Relaxed surfaces of TiNb5C5 (C2/m)

Miller indices refer to the conventional cell with roughly a = 9.9 Å, b = 4.5 Å, c = 6.3 Å, beta = 108.7°. A slab's termination, or an adsorbate's site, needn't be the most stable one. Unless it was free, the lattice is the bulk crystal's, which may come from another functional.

A (010) slab (20 C, 20 Nb and 4 Ti atoms), relaxed in RPBE:
44
Lattice="6.2962 0 0 -3.0856 9.4148 0 0 0 21.523" pbc="T T F"
C 4.743 1.604 7.288
C 1.605 4.707 7.255
C -1.532 7.811 7.288
C 1.574 1.567 7.367
C 1.637 7.848 7.367
Ti 0 0 7.549
Nb 3.148 0 7.519
Nb 3.098 3.046 7.531
Nb 0.087 3.052 7.509
Nb 0.113 6.369 7.531
Nb 3.124 6.363 7.509
C 0.042 3.125 9.618
C 3.154 3.161 9.624
Nb -1.543 4.707 9.611
C 0.056 6.254 9.624
C 3.168 6.289 9.618
C 0 0 9.654
Nb 1.582 1.574 9.68
Nb 4.763 1.593 9.688
Ti 1.605 4.707 9.69
Nb -1.553 7.822 9.688
Nb 1.629 7.84 9.68
Ti 0 0 11.833
Nb 0.024 3.133 11.843
Nb 3.138 3.115 11.835
Nb 0.072 6.3 11.835
Nb 3.187 6.282 11.843
Nb 3.148 0 11.912
C 4.747 1.546 11.899
C 1.563 1.582 11.905
C 1.605 4.707 11.869
C 1.648 7.833 11.905
C -1.537 7.868 11.899
Nb 1.518 1.655 14.014
Nb 4.804 1.662 13.992
Nb -1.543 4.707 14.004
Ti 1.605 4.707 13.975
Nb -1.593 7.753 13.992
Nb 1.692 7.759 14.014
C 0.032 3.141 14.156
C 3.159 3.103 14.235
C 0.052 6.312 14.235
C 3.179 6.274 14.156
C 0 0 14.268

A (010) slab with H added as an adsorbate (20 C, 1 H, 20 Nb and 4 Ti atoms), relaxed in RPBE with the first 22 atoms held:
45
Lattice="6.2962 0 0 -3.0856 9.4148 0 0 0 21.523" pbc="T T F"
C 4.743 1.604 6.038
C 1.605 4.707 6.005
C -1.532 7.811 6.038
C 1.574 1.567 6.117
C 1.637 7.848 6.117
Ti 0 0 6.299
Nb 3.148 0 6.269
Nb 3.098 3.046 6.281
Nb 0.087 3.052 6.259
Nb 0.113 6.369 6.281
Nb 3.124 6.363 6.259
C 0 0 8.404
Nb 1.582 1.574 8.43
Nb 4.763 1.593 8.438
C 0.042 3.125 8.368
C 3.154 3.161 8.374
Nb -1.543 4.707 8.361
Ti 1.605 4.707 8.44
C 0.056 6.254 8.374
C 3.168 6.289 8.368
Nb -1.553 7.822 8.438
Nb 1.629 7.84 8.43
Ti 0.001 0 10.579
C 4.748 1.55 10.648
Nb 0.024 3.134 10.593
Nb 3.139 3.12 10.581
C 1.606 4.708 10.623
Nb 0.073 6.295 10.581
Nb 3.188 6.281 10.593
C -1.536 7.865 10.648
Nb 3.149 0 10.666
C 1.563 1.584 10.655
C 1.649 7.831 10.655
Nb 4.804 1.659 12.74
Ti 1.607 4.708 12.723
Nb -1.591 7.757 12.741
H 3.15 0.001 12.763
Nb 1.521 1.651 12.765
Nb -1.541 4.708 12.773
Nb 1.691 7.765 12.765
C 0.033 3.148 12.902
C 3.18 6.269 12.902
C 0.001 0.001 13.014
C 3.162 3.112 12.982
C 0.052 6.304 12.982

A (010) slab with OH added as an adsorbate (20 C, 1 H, 20 Nb, 1 O and 4 Ti atoms), relaxed in RPBE with the first 22 atoms held:
46
Lattice="6.2962 0 0 -3.0856 9.4148 0 0 0 21.523" pbc="T T F"
C 4.743 1.604 6.038
C 1.605 4.707 6.005
C -1.532 7.811 6.038
C 1.574 1.567 6.117
C 1.637 7.848 6.117
Ti 0 0 6.299
Nb 3.148 0 6.269
Nb 3.098 3.046 6.281
Nb 0.087 3.052 6.259
Nb 0.113 6.369 6.281
Nb 3.124 6.363 6.259
C 0 0 8.404
Nb 1.582 1.574 8.43
Nb 4.763 1.593 8.438
C 0.042 3.125 8.368
C 3.154 3.161 8.374
Nb -1.543 4.707 8.361
Ti 1.605 4.707 8.44
C 0.056 6.254 8.374
C 3.168 6.289 8.368
Nb -1.553 7.822 8.438
Nb 1.629 7.84 8.43
Ti 0 0 10.594
Nb 3.148 0 10.613
Nb 0.022 3.127 10.598
Nb 3.136 3.113 10.586
C 1.605 4.707 10.623
Nb 0.076 6.302 10.586
Nb 3.188 6.288 10.598
C 4.746 1.545 10.656
C 1.562 1.576 10.665
C 1.649 7.84 10.665
C -1.535 7.87 10.655
Nb -1.542 4.707 12.748
Ti 1.606 4.708 12.716
Nb 1.545 1.621 12.781
Nb 4.776 1.63 12.754
Nb -1.567 7.783 12.752
Nb 1.669 7.796 12.78
C 0.032 3.114 12.894
C 3.179 6.302 12.893
C 0.002 0 12.982
C 3.161 3.134 12.978
C 0.051 6.286 12.98
O 3.157 0.018 13.952
H 3.157 0.021 14.928
